Relaxed structures: Al0.125Ga0.875As0.125P0.875/GaAs0.5P0.5 on GaAs(001)

Each layer is strained to the substrate's lattice, and an alloy is one quasirandom cell.

A superlattice of the two layers (Al3As17Ga45P31), relaxed in r2SCAN:
96
Lattice="7.9917 0 0 0 7.9917 0 0 0 32.2184" pbc="T T T"
Ga 4.032 7.948 0.641
Ga 4 4.037 0.694
Ga 7.988 4 0.725
Al 7.951 7.988 0.677
P 2.007 4.005 2.02
P 5.985 4.004 2.023
As 2.006 7.982 2.012
P 5.982 7.983 2.006
Ga 5.979 1.999 3.325
Ga 5.991 5.993 3.342
Ga 2.012 2.041 3.355
Ga 2.001 5.95 3.378
P 7.986 2.005 4.629
P 4.001 2.005 4.667
P 4.002 5.987 4.671
P 7.986 5.987 4.662
Ga 0 0.012 5.947
Ga 4.002 3.997 5.981
Ga 7.984 3.984 5.959
Ga 3.995 7.991 5.973
P 1.987 0.009 7.273
P 6.004 0.009 7.274
P 1.988 3.988 7.275
P 6.002 3.988 7.276
Ga 1.995 1.998 8.603
Al 5.999 2.006 8.592
Ga 1.951 5.995 8.57
Ga 6.038 5.988 8.557
P 4.004 2.004 9.906
P 7.984 2.005 9.91
As 4.003 5.991 9.916
P 7.982 5.99 9.917
Al 7.946 0.006 11.211
Ga 7.99 3.993 11.236
Ga 4.043 0.05 11.255
Ga 3.998 3.948 11.275
As 1.987 0.008 12.572
P 6.006 0.013 12.589
P 1.988 3.986 12.566
P 6.004 3.985 12.569
Ga 1.984 2.043 13.928
Ga 6.009 2.013 13.911
Ga 2 5.946 13.906
Ga 5.993 5.981 13.881
P 0 2.015 15.246
P 3.997 2.016 15.207
P 3.998 5.976 15.201
P 7.991 5.977 15.205
Ga 3.992 0 16.485
Ga 3.969 3.997 16.535
Ga 0.004 7.977 16.51
Ga 0.029 4.011 16.559
P 2.009 4.007 17.883
As 5.985 4.006 17.924
As 2.008 7.982 17.902
As 5.984 7.98 17.903
Ga 2.002 2.055 19.233
Ga 5.991 1.994 19.294
Ga 2.042 5.938 19.272
Ga 5.946 5.996 19.332
As 0.019 2.013 20.666
As 3.977 2.01 20.668
As 0.016 5.98 20.665
P 3.976 5.978 20.656
Ga 3.992 4.048 22.043
Ga 3.941 7.938 21.999
Ga 0.056 7.99 22.046
Ga 0.002 3.999 22.092
P 2.012 4.009 23.378
P 5.978 4.011 23.377
P 2.014 7.977 23.38
As 5.98 7.979 23.376
Ga 2.048 1.999 24.668
Ga 5.941 2.051 24.713
Ga 2.001 5.991 24.708
Ga 5.991 5.943 24.753
As 0.015 2.01 26.048
P 3.978 2.012 26.044
P 0.017 5.978 26.041
P 3.979 5.98 26.041
Ga 3.992 7.989 27.33
Ga 0.061 4.05 27.421
Ga 3.938 3.999 27.374
Ga 0.003 7.934 27.379
As 5.979 4.012 28.732
P 2.016 4.013 28.774
As 2.014 7.977 28.764
As 5.977 7.973 28.757
Ga 2 2.044 30.105
Ga 5.994 2.013 30.116
Ga 2.054 5.95 30.157
Ga 5.937 5.975 30.173
As 0 2.012 31.518
As 3.999 2.013 31.516
P 3.998 5.975 31.534
As 7.991 5.979 31.515
